Relaxed point defects in LiGe2Cu3O6 (C2/m)

Each is one defect in a periodic cell, named by the atoms that it adds and removes. Nearby atoms may have rearranged, and its site needn't be the most stable one. Unless it was free, the lattice is the bulk crystal's, which may come from another functional.

Cu in place of one O atom (Cu25Ge16Li8O47, charge -3), loosely relaxed in r2SCAN:
96
Lattice="-8.3478 0 -5.688 1.6849 -8.6893 -5.7113 -1.6849 -8.6893 5.7113" pbc="T T T"
Cu -5.289 -8.799 -8.657
Cu -7.456 -7.152 -8.559
Cu -3.154 -8.214 -7.891
O -5.152 -8.647 -6.754
O -7.672 -12.976 -6.743
O -4.932 -11.403 -6.747
O -7.455 -10.208 -6.739
O -2.424 -10.224 -6.716
O -0.154 -8.659 -6.725
O -7.42 -7.117 -6.716
O -4.893 -5.895 -6.686
O -7.636 -4.358 -6.744
O -2.446 -7.12 -6.474
Li -5.823 -13.02 -5.745
Ge -3.329 -11.532 -5.702
Ge -5.839 -10.1 -5.734
Ge -0.799 -10.109 -5.731
Li -8.331 -8.664 -5.699
Ge -5.825 -7.207 -5.703
Ge -0.798 -7.209 -5.675
Ge -8.322 -5.788 -5.696
Li -5.827 -4.343 -5.742
Ge -3.306 -5.761 -5.625
Li -3.27 -8.604 -5.314
O -6.839 -14.391 -4.659
O -4.119 -12.809 -4.666
O -6.739 -11.429 -4.733
O -1.704 -11.426 -4.704
O 0.801 -10.265 -4.746
O -4.235 -10.136 -4.717
O -6.548 -8.659 -4.718
O 0.807 -7.109 -4.709
O -6.71 -5.862 -4.712
O -4.029 -4.321 -4.668
O -6.721 -2.858 -4.746
O -1.459 -8.686 -4.63
O -4.266 -7.091 -4.623
O -1.663 -5.804 -4.636
Cu -4.145 -15.679 -3.879
Cu -1.74 -14.592 -2.869
Cu -6.661 -11.523 -2.886
Cu -1.663 -11.469 -2.867
Cu -9.145 -10.285 -2.893
Cu -4.197 -10.175 -2.868
Cu 0.851 -10.21 -2.9
Cu -6.704 -8.728 -2.873
Cu -6.662 -5.773 -2.859
Cu -6.67 -2.841 -2.887
Cu -1.692 -2.824 -2.877
Cu -4.147 -1.64 -2.901
Cu -6.598 -14.562 -2.842
Cu -4.185 -13.051 -2.845
Cu -1.604 -8.676 -2.805
Cu -9.098 -7.076 -2.817
Cu -4.156 -7.146 -2.793
Cu -1.596 -5.813 -2.825
Cu -4.195 -4.304 -2.808
O -9.148 -10.309 -1.074
O -6.813 -8.767 -1.052
O -6.61 -5.793 -1.056
O -1.62 -14.564 -0.996
O -4.297 -13.032 -0.986
O -6.624 -11.53 -1.04
O -1.625 -11.432 -1.027
O -4.106 -10.233 -1.026
O -1.758 -8.663 -0.98
O -9.113 -7.07 -0.975
O -4.047 -7.131 -0.98
O -1.547 -5.906 -1.011
O -4.301 -4.309 -0.953
O -1.613 -2.785 -1.035
Li -5.01 -8.685 -0.143
Ge 0.002 -14.44 -0.021
Li -2.501 -13.003 -0.016
Ge -5.018 -11.577 -0.031
Ge -0.006 -11.551 -0.039
Ge -7.55 -10.146 -0.033
Ge -2.508 -10.091 0.011
Li -2.489 -4.317 -0.03
Ge 0.011 -2.906 -0.043
Ge -2.47 -7.206 0.059
Ge -5.015 -5.771 0.106
Ge -7.478 -7.213 0.154
O -5.925 -10.281 0.949
O -8.469 -8.867 0.928
O -0.756 -12.965 0.966
O -3.407 -11.448 0.99
O -0.873 -10.214 0.973
O -3.165 -8.67 1.026
O -0.797 -7.145 1.017
O -3.115 -5.772 1.007
O -0.67 -4.331 0.981
Cu -0.866 -13.014 2.81
Cu -4.104 -8.4 2.762
Cu -0.851 -4.324 2.82
Li -1.683 -8.663 5.533

Cu in place of one O atom (Cu25Ge16Li8O47, charge -2, atomic moments summing to 0.8 μB), loosely relaxed in r2SCAN:
96
Lattice="-8.3478 0 -5.688 1.6849 -8.6893 -5.7113 -1.6849 -8.6893 5.7113" pbc="T T T"
Cu -5.27 -8.759 -8.657
Cu -7.49 -10.2 -8.582
Cu -7.461 -7.146 -8.557
Cu -3.125 -8.208 -7.89
O -5.153 -8.65 -6.752
O -7.66 -12.989 -6.735
O -4.93 -11.416 -6.738
O -7.453 -10.212 -6.734
O -2.425 -10.233 -6.712
O -0.158 -8.655 -6.722
O -7.434 -7.112 -6.715
O -4.896 -5.894 -6.692
O -7.644 -4.345 -6.738
O -2.439 -7.117 -6.475
Ge -8.338 -14.451 -5.711
Li -5.827 -13.014 -5.736
Ge -3.328 -11.541 -5.698
Ge -5.839 -10.102 -5.732
Ge -0.799 -10.107 -5.725
Li -8.336 -8.662 -5.694
Ge -5.83 -7.205 -5.709
Ge -0.8 -7.21 -5.663
Ge -8.333 -5.779 -5.698
Li -5.83 -4.332 -5.745
Ge -3.307 -5.761 -5.629
Li -3.276 -8.612 -5.322
O -6.793 -14.467 -4.679
O -4.097 -12.863 -4.672
O -6.733 -11.438 -4.729
O -1.704 -11.434 -4.701
O -4.234 -10.159 -4.713
O 0.809 -10.247 -4.741
O -6.545 -8.658 -4.716
O 0.813 -7.11 -4.709
O -6.718 -5.857 -4.719
O -4.033 -4.317 -4.678
O -6.723 -2.819 -4.736
O -1.461 -8.687 -4.624
O -4.269 -7.089 -4.63
O -1.664 -5.806 -4.629
Cu -4.148 -15.725 -3.921
Cu -1.73 -14.593 -2.86
Cu -6.668 -11.507 -2.884
Cu -1.659 -11.467 -2.861
Cu -9.145 -10.27 -2.883
Cu -4.188 -10.182 -2.866
Cu -6.691 -8.692 -2.869
Cu -6.688 -5.783 -2.873
Cu -9.18 -4.319 -2.861
Cu -6.669 -2.822 -2.879
Cu -1.689 -2.821 -2.872
Cu -4.151 -1.647 -2.898
Cu -6.576 -14.596 -2.848
Cu -4.192 -13.047 -2.846
Cu -1.611 -8.68 -2.801
Cu -9.104 -7.088 -2.829
Cu -4.168 -7.147 -2.803
Cu -1.615 -5.808 -2.815
Cu -4.189 -4.302 -2.82
O -9.137 -10.284 -1.06
O -6.637 -5.819 -1.061
O -1.615 -14.571 -0.999
O -4.298 -13.032 -0.99
O -6.624 -11.501 -1.041
O -1.618 -11.438 -1.02
O -4.1 -10.236 -1.027
O -6.806 -8.714 -1.035
O -1.77 -8.661 -0.977
O -9.102 -7.08 -0.989
O -4.07 -7.127 -0.985
O -1.577 -5.894 -0.995
O -4.316 -4.323 -0.968
O -1.611 -2.778 -1.029
Li -4.993 -8.705 -0.152
Li -2.496 -13.007 -0.008
Ge -5.013 -11.577 -0.03
Ge 0.001 -11.555 -0.035
Ge -7.539 -10.131 -0.03
Ge -2.506 -10.097 0.016
Li -2.502 -4.319 -0.012
Ge 0.009 -2.893 -0.037
Ge -7.48 -7.21 0.094
Ge -2.487 -7.212 0.054
Ge -5.037 -5.775 0.059
O -5.919 -10.272 0.948
O -8.402 -8.783 0.92
O -0.723 -12.984 0.973
O -3.405 -11.451 0.994
O -0.875 -10.22 0.981
O -3.183 -8.669 1.024
O -0.827 -7.131 1.013
O -3.214 -5.799 1.016
O -0.679 -4.323 0.986
Cu -0.861 -13.014 2.816
Cu -4.073 -8.443 2.77
Li -1.681 -8.66 5.545

Ge in place of one O atom (Cu24Ge17Li8O47, charge +2), loosely relaxed in r2SCAN:
96
Lattice="-8.3478 0 -5.688 1.6849 -8.6893 -5.7113 -1.6849 -8.6893 5.7113" pbc="T T T"
Cu -5.342 -8.691 -8.678
Cu -3.261 -8.514 -7.643
O -2.41 -10.24 -6.772
O -5.183 -8.653 -6.789
O -7.648 -13.007 -6.728
O -4.931 -11.429 -6.74
O -7.455 -10.222 -6.732
O -0.15 -8.65 -6.741
O -7.466 -7.097 -6.727
O -4.906 -5.9 -6.736
O -7.656 -4.317 -6.735
O -2.434 -7.125 -6.569
Li -5.851 -12.983 -5.742
Ge -3.332 -11.558 -5.73
Ge -5.852 -10.113 -5.731
Ge -0.79 -10.113 -5.724
Ge -5.863 -7.192 -5.724
Ge -0.804 -7.205 -5.671
Ge -3.325 -5.763 -5.663
Li -5.843 -4.315 -5.746
Ge -8.327 -2.87 -5.717
Li -3.281 -8.605 -5.068
O -6.706 -14.55 -4.709
O -4.073 -12.963 -4.704
O -6.734 -11.443 -4.717
O -1.726 -11.432 -4.728
O -4.231 -10.207 -4.725
O 0.815 -10.219 -4.733
O -6.529 -8.656 -4.725
O -4.284 -7.067 -4.66
O 0.82 -7.102 -4.719
O -6.745 -5.851 -4.732
O -1.697 -5.844 -4.662
O -4.034 -4.309 -4.705
O -6.715 -2.756 -4.716
O -1.443 -8.683 -4.649
Ge -4.069 -15.545 -3.305
Cu -6.58 -14.591 -2.875
Cu -1.71 -14.573 -2.867
Cu -4.191 -13.029 -2.87
Cu -6.686 -11.455 -2.875
Cu -1.651 -11.46 -2.878
Cu -9.169 -10.197 -2.861
Cu -4.183 -10.232 -2.878
Cu 0.832 -10.208 -2.888
Cu -6.651 -8.649 -2.875
Cu -9.175 -7.116 -2.86
Cu 0.829 -7.118 -2.876
Cu -6.703 -5.802 -2.893
Cu -4.189 -4.354 -2.856
Cu -6.673 -2.799 -2.873
Cu -1.628 -2.816 -2.879
Cu -4.05 -1.74 -2.931
Cu -1.576 -8.681 -2.813
Cu -4.238 -7.106 -2.82
Cu -1.67 -5.819 -2.834
O -6.652 -5.843 -1.059
O -1.619 -14.574 -1.019
O -4.309 -13.036 -1.022
O -6.616 -11.455 -1.036
O -1.605 -11.455 -1.033
O -4.092 -10.257 -1.047
O -9.117 -10.215 -1.023
O -1.812 -8.662 -0.994
O -6.777 -8.647 -1.019
O -9.141 -7.092 -1.021
O -4.144 -7.129 -0.985
O -1.635 -5.869 -1.003
O -4.334 -4.334 -1.005
O -1.595 -2.752 -1.033
Li -4.965 -8.747 -0.192
Ge -7.533 -7.193 -0.065
Ge 0.004 -14.445 -0.028
Li -2.496 -13.008 -0.003
Ge -5.004 -11.575 -0.034
Ge -0.001 -11.557 -0.028
Ge -7.511 -10.115 -0.021
Ge -2.498 -10.124 -0.01
Li -0.005 -8.659 -0.009
Ge -2.513 -7.214 0.003
Ge -5.059 -5.778 -0.014
Ge -0.015 -5.757 -0.024
Li -2.512 -4.309 -0.018
O -0.685 -13.008 0.99
O -3.402 -11.458 0.989
O -5.883 -10.217 0.957
O -0.897 -10.223 0.99
O -8.216 -8.651 0.964
O -3.244 -8.668 0.993
O -0.901 -7.101 0.995
O -3.397 -5.859 1.01
O -0.697 -4.304 0.989
Cu -0.862 -12.995 2.826
Cu -3.449 -8.657 2.829
Cu -0.836 -4.318 2.831
Li -1.677 -8.659 5.613

Ge in place of one O atom (Cu24Ge17Li8O47, charge +4), loosely relaxed in r2SCAN:
96
Lattice="-8.3478 0 -5.688 1.6849 -8.6893 -5.7113 -1.6849 -8.6893 5.7113" pbc="T T T"
Cu -6.286 -8.691 -9.773
Ge -4.476 -8.682 -8.411
O -0.174 -8.689 -6.769
O -7.615 -13.042 -6.688
O -4.911 -11.457 -6.701
O -7.413 -10.252 -6.684
O -2.425 -10.239 -6.705
O -5.054 -8.689 -6.685
O -7.413 -7.127 -6.683
O -2.424 -7.139 -6.705
O -4.911 -5.922 -6.701
O -7.616 -4.337 -6.688
Ge -8.338 -14.458 -5.684
Li -5.801 -12.984 -5.706
Ge -8.329 -11.585 -5.683
Ge -3.304 -11.584 -5.685
Ge -5.82 -10.157 -5.653
Ge -0.815 -10.132 -5.708
Li -8.324 -8.69 -5.701
Ge -5.82 -7.222 -5.653
Ge -0.815 -7.247 -5.707
Ge -8.33 -5.795 -5.683
Ge -3.304 -5.795 -5.684
Li -5.801 -4.396 -5.704
Ge -8.339 -2.921 -5.685
Li -3.3 -8.69 -5.495
O -6.721 -14.64 -4.67
O -3.996 -13.041 -4.681
O -6.712 -11.498 -4.684
O -1.686 -11.46 -4.689
O -4.208 -10.262 -4.666
O 0.838 -10.225 -4.693
O -6.489 -8.69 -4.666
O -1.468 -8.689 -4.683
O 0.838 -7.154 -4.692
O -4.208 -7.117 -4.666
O -6.713 -5.881 -4.684
O -1.686 -5.918 -4.688
O -3.995 -4.337 -4.681
O -6.722 -2.739 -4.67
Cu -6.62 -11.544 -2.861
Cu -9.104 -10.275 -2.858
Cu -9.104 -7.102 -2.858
Cu -6.62 -5.835 -2.861
Cu -4.166 -15.828 -2.833
Cu -6.666 -14.601 -2.822
Cu -1.636 -14.57 -2.84
Cu -9.172 -13.025 -2.821
Cu -4.103 -13.032 -2.837
Cu -1.65 -11.505 -2.842
Cu 0.764 -10.338 -2.821
Cu -4.159 -10.227 -2.823
Cu -6.697 -8.689 -2.793
Cu -1.636 -8.69 -2.841
Cu -4.158 -7.152 -2.823
Cu 0.764 -7.042 -2.821
Cu -1.65 -5.874 -2.842
Cu -9.173 -4.356 -2.821
Cu -4.103 -4.346 -2.838
Cu -6.666 -2.779 -2.822
Cu -1.637 -2.809 -2.841
Cu -4.17 -1.548 -2.833
O -1.578 -14.622 -0.996
O -4.267 -13.061 -0.999
O -6.55 -11.555 -1.026
O -1.587 -11.487 -1
O -9.079 -10.276 -1.001
O -4.104 -10.252 -0.982
O -1.784 -8.689 -1.007
O -9.078 -7.103 -1
O -4.103 -7.126 -0.982
O -1.587 -5.891 -1.001
O -6.549 -5.824 -1.025
O -4.266 -4.318 -0.999
O -1.578 -2.758 -0.997
O -6.915 -8.689 -0.876
Ge -7.443 -10.303 -0.086
Ge -7.443 -7.076 -0.085
Li -2.476 -13.038 0.018
Ge -4.939 -11.617 0.012
Ge -2.474 -10.134 0.003
Li -4.973 -8.689 0.03
Ge -2.474 -7.245 0.003
Ge -4.938 -5.76 0.011
Li -2.477 -4.34 0.017
O -0.67 -13.044 1.028
O -3.375 -11.469 1.035
O -5.925 -10.25 1.024
O -0.867 -10.249 1.005
O -3.193 -8.689 1.004
O -5.924 -7.128 1.024
O -0.866 -7.13 1.006
O -3.375 -5.91 1.036
O -0.67 -4.335 1.028
Cu -3.443 -8.689 2.81
Li -1.706 -8.689 4.761

Ge in place of one O atom (Cu24Ge17Li8O47, charge -2), loosely relaxed in r2SCAN:
96
Lattice="-8.3478 0 -5.688 1.6849 -8.6893 -5.7113 -1.6849 -8.6893 5.7113" pbc="T T T"
Ge -5.104 -8.695 -9.513
Cu -7.319 -10.027 -8.596
Cu -7.319 -7.352 -8.595
Cu -3.673 -8.667 -7.814
O -7.679 -12.984 -6.77
O -0.171 -8.69 -6.761
O -7.68 -4.397 -6.77
O -4.964 -11.445 -6.706
O -7.451 -10.215 -6.71
O -2.453 -10.248 -6.718
O -7.45 -7.166 -6.709
O -2.45 -7.13 -6.721
O -4.964 -5.936 -6.705
O -5.134 -8.69 -6.512
Li -5.86 -13.017 -5.759
Li -5.86 -4.364 -5.76
Ge -3.361 -11.591 -5.722
Ge -0.832 -10.159 -5.738
Ge -5.881 -10.124 -5.652
Ge -5.881 -7.257 -5.65
Ge -0.83 -7.221 -5.737
Ge -3.361 -5.79 -5.722
Li -3.378 -8.694 -5.28
O 0.738 -10.306 -4.771
O 0.738 -7.074 -4.769
O -6.799 -14.342 -4.711
O -4.043 -13.023 -4.729
O -6.777 -11.466 -4.683
O -1.742 -11.495 -4.734
O -4.249 -10.293 -4.658
O -1.518 -8.69 -4.71
O -4.246 -7.09 -4.659
O -6.777 -5.915 -4.682
O -1.741 -5.885 -4.735
O -4.042 -4.357 -4.729
O -6.799 -3.041 -4.712
O -6.61 -8.691 -4.592
Cu -3.977 -15.663 -2.884
Cu -6.752 -14.501 -2.857
Cu -1.652 -14.509 -2.913
Cu -4.194 -13.038 -2.889
Cu -1.648 -11.504 -2.897
Cu -1.592 -8.69 -2.861
Cu -1.647 -5.877 -2.897
Cu -4.193 -4.338 -2.89
Cu -6.753 -2.885 -2.858
Cu -1.659 -2.866 -2.912
Cu -3.999 -1.704 -2.881
Cu -6.75 -11.501 -2.825
Cu -4.178 -10.266 -2.84
Cu -6.757 -8.69 -2.753
Cu -4.174 -7.115 -2.841
Cu -6.751 -5.879 -2.825
O -1.645 -14.561 -1.066
O -1.616 -11.448 -1.06
O -1.615 -5.934 -1.06
O -1.646 -2.819 -1.066
O -4.339 -13.045 -1.048
O -6.66 -11.474 -0.982
O -9.18 -10.295 -1.009
O -4.115 -10.242 -1.025
O -1.806 -8.69 -1.028
O -9.181 -7.087 -1.009
O -4.114 -7.137 -1.026
O -6.661 -5.907 -0.982
O -4.339 -4.334 -1.049
O -6.858 -8.691 -0.924
Li -2.52 -13.025 -0.063
Li -2.521 -4.355 -0.064
Ge -0.019 -14.435 -0.042
Ge -5.023 -11.597 -0.042
Ge -0.015 -11.558 -0.048
Ge -2.516 -10.138 -0.023
Li -5.063 -8.69 0.011
Li -0.013 -8.69 0.006
Ge -2.516 -7.242 -0.024
Ge -5.023 -5.782 -0.044
Ge -0.014 -5.822 -0.049
Ge -0.02 -2.946 -0.042
Ge -7.567 -10.153 0.165
Ge -7.567 -7.229 0.166
O -0.773 -12.987 0.94
O -3.37 -11.518 0.949
O -3.369 -5.861 0.947
O -0.774 -4.394 0.94
O -5.787 -10.311 1.003
O -0.915 -10.233 0.983
O -3.218 -8.69 0.983
O -5.784 -7.069 1.001
O -0.915 -7.147 0.983
Cu -0.88 -13.056 2.788
Cu -0.866 -10.262 2.839
Cu -3.394 -8.69 2.819
Cu -0.865 -7.119 2.839
Cu -0.88 -4.325 2.788
Li -1.743 -8.692 5.452

Ge in place of one O atom (Cu24Ge17Li8O47, charge +3, atomic moments summing to 0.9 μB), loosely relaxed in r2SCAN:
96
Lattice="-8.3478 0 -5.688 1.6849 -8.6893 -5.7113 -1.6849 -8.6893 5.7113" pbc="T T T"
Cu -6.015 -8.689 -9.974
Cu -7.488 -4.354 -8.54
Ge -4.365 -8.688 -8.394
O -0.183 -8.689 -6.77
O -7.621 -13.027 -6.696
O -4.913 -11.461 -6.696
O -2.413 -10.252 -6.682
O -7.412 -10.246 -6.69
O -5.083 -8.69 -6.688
O -7.412 -7.133 -6.69
O -2.413 -7.126 -6.682
O -4.913 -5.918 -6.696
O -7.621 -4.352 -6.697
Ge -8.33 -14.454 -5.688
Li -5.81 -13.015 -5.695
Ge -8.331 -11.581 -5.69
Ge -3.304 -11.593 -5.676
Ge -5.822 -10.156 -5.657
Ge -0.8 -10.134 -5.693
Li -8.326 -8.689 -5.696
Ge -5.821 -7.223 -5.657
Ge -0.8 -7.244 -5.693
Ge -8.331 -5.798 -5.689
Ge -3.305 -5.786 -5.676
Li -5.81 -4.364 -5.695
Ge -8.33 -2.925 -5.688
Li -3.291 -8.689 -5.507
O -6.724 -14.587 -4.668
O -4.005 -13.041 -4.673
O -6.72 -11.487 -4.673
O -1.678 -11.469 -4.682
O -4.208 -10.261 -4.666
O 0.867 -10.2 -4.704
O -6.495 -8.689 -4.671
O -1.463 -8.689 -4.674
O 0.867 -7.178 -4.704
O -4.207 -7.118 -4.666
O -6.72 -5.892 -4.673
O -1.678 -5.909 -4.682
O -4.005 -4.338 -4.673
O -6.724 -2.792 -4.668
Cu -9.109 -10.308 -2.867
Cu -9.109 -7.07 -2.867
Cu -4.141 -15.808 -2.818
Cu -6.675 -14.59 -2.822
Cu -1.643 -14.565 -2.839
Cu -4.128 -13.025 -2.831
Cu -6.647 -11.502 -2.833
Cu -1.64 -11.502 -2.839
Cu -4.164 -10.229 -2.823
Cu 0.823 -10.25 -2.84
Cu -6.66 -8.69 -2.811
Cu -1.63 -8.689 -2.835
Cu -4.164 -7.149 -2.823
Cu 0.823 -7.129 -2.84
Cu -6.646 -5.876 -2.833
Cu -1.64 -5.876 -2.839
Cu -4.128 -4.354 -2.831
Cu -9.173 -4.337 -2.828
Cu -6.675 -2.789 -2.822
Cu -1.643 -2.814 -2.839
Cu -4.141 -1.57 -2.819
O -1.581 -14.614 -0.99
O -4.292 -13.042 -0.992
O -6.593 -11.492 -0.989
O -1.593 -11.484 -1
O -9.099 -10.293 -1.019
O -4.109 -10.25 -0.984
O -1.79 -8.689 -1.003
O -9.098 -7.087 -1.019
O -4.109 -7.128 -0.984
O -6.593 -5.887 -0.989
O -1.593 -5.895 -1
O -4.292 -4.337 -0.992
O -1.581 -2.765 -0.991
O -6.861 -8.689 -0.945
Li -2.488 -13.03 0.018
Ge -4.982 -11.593 0.017
Ge -7.494 -10.201 -0.008
Ge -2.487 -10.137 0.003
Li -4.983 -8.689 0.01
Ge -7.493 -7.177 -0.008
Ge -2.487 -7.242 0.003
Ge -4.982 -5.785 0.017
Li -2.488 -4.349 0.018
O -0.682 -13.039 1.02
O -3.391 -11.467 1.033
O -5.909 -10.237 1.044
O -0.873 -10.247 0.998
O -3.201 -8.689 1.004
O -5.909 -7.141 1.045
O -0.873 -7.132 0.998
O -3.391 -5.912 1.033
O -0.682 -4.34 1.02
Cu -3.478 -8.689 2.807
Li -1.709 -8.69 4.689

Ge in place of one O atom (Cu24Ge17Li8O47, charge +1, atomic moments summing to 0.8 μB), loosely relaxed in r2SCAN:
96
Lattice="-8.3478 0 -5.688 1.6849 -8.6893 -5.7113 -1.6849 -8.6893 5.7113" pbc="T T T"
Cu -5.381 -8.731 -8.673
Cu -3.265 -8.446 -7.727
O -2.411 -10.216 -6.766
O -5.178 -8.65 -6.775
O -7.645 -13.001 -6.727
O -4.933 -11.417 -6.746
O -7.459 -10.215 -6.731
O -0.144 -8.648 -6.735
O -7.455 -7.1 -6.715
O -4.909 -5.897 -6.715
O -7.65 -4.329 -6.732
O -2.436 -7.135 -6.529
Li -5.842 -12.991 -5.744
Ge -3.33 -11.535 -5.739
Ge -5.852 -10.105 -5.73
Ge -0.789 -10.109 -5.726
Ge -5.853 -7.194 -5.709
Ge -0.805 -7.197 -5.67
Ge -3.316 -5.769 -5.659
Li -5.838 -4.325 -5.738
Ge -8.333 -2.88 -5.72
Li -3.274 -8.601 -5.13
O -6.731 -14.532 -4.695
O -4.065 -12.928 -4.715
O -6.733 -11.439 -4.72
O -1.724 -11.426 -4.732
O -4.23 -10.19 -4.729
O 0.813 -10.23 -4.735
O -6.533 -8.657 -4.713
O 0.817 -7.102 -4.713
O -6.742 -5.858 -4.707
O -1.686 -5.825 -4.654
O -4.033 -4.312 -4.706
O -6.719 -2.78 -4.723
O -1.438 -8.684 -4.643
O -4.28 -7.072 -4.641
Ge -4.143 -15.592 -3.476
Cu -6.595 -14.584 -2.859
Cu -1.72 -14.571 -2.871
Cu -4.188 -13.051 -2.872
Cu -6.683 -11.467 -2.878
Cu -1.66 -11.466 -2.882
Cu -9.177 -10.219 -2.869
Cu -4.18 -10.23 -2.883
Cu 0.824 -10.211 -2.889
Cu -6.67 -8.657 -2.861
Cu 0.84 -7.123 -2.869
Cu -6.69 -5.819 -2.858
Cu -4.193 -4.34 -2.861
Cu -6.679 -2.796 -2.878
Cu -1.635 -2.814 -2.882
Cu -4.055 -1.721 -2.927
Cu -1.578 -8.68 -2.812
Cu -9.161 -7.109 -2.846
Cu -4.233 -7.104 -2.804
Cu -1.644 -5.813 -2.832
O -1.611 -14.572 -1.015
O -4.308 -13.035 -1.017
O -6.62 -11.467 -1.039
O -1.607 -11.449 -1.036
O -4.094 -10.253 -1.05
O -9.125 -10.243 -1.037
O -6.786 -8.665 -1.007
O -1.809 -8.658 -0.993
O -9.12 -7.084 -1.007
O -4.14 -7.118 -0.969
O -6.624 -5.866 -1.017
O -1.611 -5.879 -1.006
O -4.32 -4.31 -1.015
O -1.6 -2.758 -1.036
Li -4.972 -8.746 -0.196
Ge 0.006 -14.448 -0.026
Li -2.496 -13.007 -0.014
Ge -5.008 -11.577 -0.038
Ge 0 -11.555 -0.031
Ge -7.523 -10.126 -0.024
Ge -2.503 -10.117 -0.011
Li -0.002 -8.658 -0.005
Ge -7.523 -7.215 0.003
Ge -2.503 -7.207 0.012
Ge -0.004 -5.764 -0.013
Ge -5.021 -5.739 0.006
Li -2.502 -4.306 -0.027
O -8.3 -8.703 0.946
O -0.691 -12.999 0.986
O -3.402 -11.453 0.985
O -5.891 -10.23 0.952
O -0.898 -10.219 0.984
O -3.247 -8.661 0.994
O -0.887 -7.111 1.003
O -3.336 -5.821 0.988
O -0.695 -4.311 0.99
Cu -0.859 -13 2.826
Cu -3.472 -8.642 2.83
Cu -0.837 -4.321 2.832
Li -1.677 -8.661 5.602

Ge in place of one O atom (Cu24Ge17Li8O47, charge -1, atomic moments summing to 0.8 μB), loosely relaxed in r2SCAN:
96
Lattice="-8.3478 0 -5.688 1.6849 -8.6893 -5.7113 -1.6849 -8.6893 5.7113" pbc="T T T"
Ge -5.093 -8.694 -9.522
Cu -7.369 -10.084 -8.594
Cu -7.369 -7.295 -8.594
Cu -3.66 -8.672 -7.781
O -7.684 -12.985 -6.77
O -0.176 -8.691 -6.767
O -7.685 -4.396 -6.771
O -4.959 -11.447 -6.711
O -7.447 -10.215 -6.716
O -2.452 -10.244 -6.727
O -7.446 -7.166 -6.716
O -2.45 -7.134 -6.729
O -4.959 -5.934 -6.711
O -5.13 -8.69 -6.529
Li -5.859 -13.013 -5.758
Li -5.859 -4.368 -5.759
Ge -3.361 -11.592 -5.721
Ge -0.825 -10.155 -5.735
Ge -5.875 -10.126 -5.657
Ge -5.874 -7.255 -5.656
Ge -0.824 -7.226 -5.735
Ge -3.36 -5.788 -5.72
Li -3.378 -8.693 -5.254
O 0.764 -10.28 -4.767
O 0.765 -7.1 -4.766
O -6.794 -14.349 -4.714
O -4.037 -13.026 -4.721
O -6.778 -11.464 -4.689
O -1.737 -11.484 -4.737
O -4.248 -10.295 -4.657
O -1.51 -8.69 -4.71
O -4.245 -7.087 -4.657
O -6.778 -5.917 -4.688
O -1.736 -5.897 -4.738
O -4.036 -4.354 -4.72
O -6.794 -3.034 -4.715
O -6.599 -8.69 -4.604
Cu -3.983 -15.652 -2.881
Cu -6.754 -14.472 -2.857
Cu -1.633 -14.517 -2.905
Cu -4.195 -13.017 -2.882
Cu -1.66 -11.495 -2.895
Cu -1.603 -8.69 -2.86
Cu -1.66 -5.885 -2.896
Cu -4.195 -4.36 -2.883
Cu -6.755 -2.909 -2.859
Cu -1.639 -2.86 -2.904
Cu -4 -1.718 -2.878
Cu -6.744 -11.5 -2.829
Cu -4.187 -10.262 -2.835
Cu -6.748 -8.69 -2.761
Cu -4.184 -7.118 -2.836
Cu -6.744 -5.879 -2.829
O -1.641 -14.571 -1.058
O -1.62 -11.449 -1.059
O -1.619 -5.932 -1.059
O -1.643 -2.809 -1.058
O -4.338 -13.044 -1.042
O -6.654 -11.473 -0.981
O -9.175 -10.297 -1.012
O -4.123 -10.244 -1.016
O -1.812 -8.69 -1.029
O -9.174 -7.084 -1.012
O -4.122 -7.135 -1.017
O -6.655 -5.908 -0.981
O -4.338 -4.335 -1.042
O -6.867 -8.691 -0.928
Li -2.521 -13.024 -0.057
Li -2.522 -4.356 -0.058
Ge -0.017 -14.432 -0.04
Ge -5.024 -11.594 -0.03
Ge -0.018 -11.557 -0.049
Ge -2.517 -10.137 -0.023
Li -5.063 -8.69 0.005
Li -0.013 -8.69 0.001
Ge -2.517 -7.243 -0.023
Ge -5.024 -5.786 -0.032
Ge -0.018 -5.823 -0.049
Ge -0.017 -2.949 -0.041
Ge -7.571 -10.166 0.136
Ge -7.57 -7.216 0.139
O -0.773 -12.991 0.942
O -0.773 -4.389 0.942
O -3.378 -11.511 0.96
O -5.809 -10.298 1.016
O -0.914 -10.233 0.981
O -3.219 -8.69 0.984
O -5.806 -7.082 1.015
O -0.913 -7.147 0.981
O -3.377 -5.868 0.959
Cu -0.883 -13.05 2.789
Cu -0.854 -10.258 2.833
Cu -3.385 -8.69 2.816
Cu -0.852 -7.123 2.834
Cu -0.883 -4.33 2.789
Li -1.75 -8.691 5.392
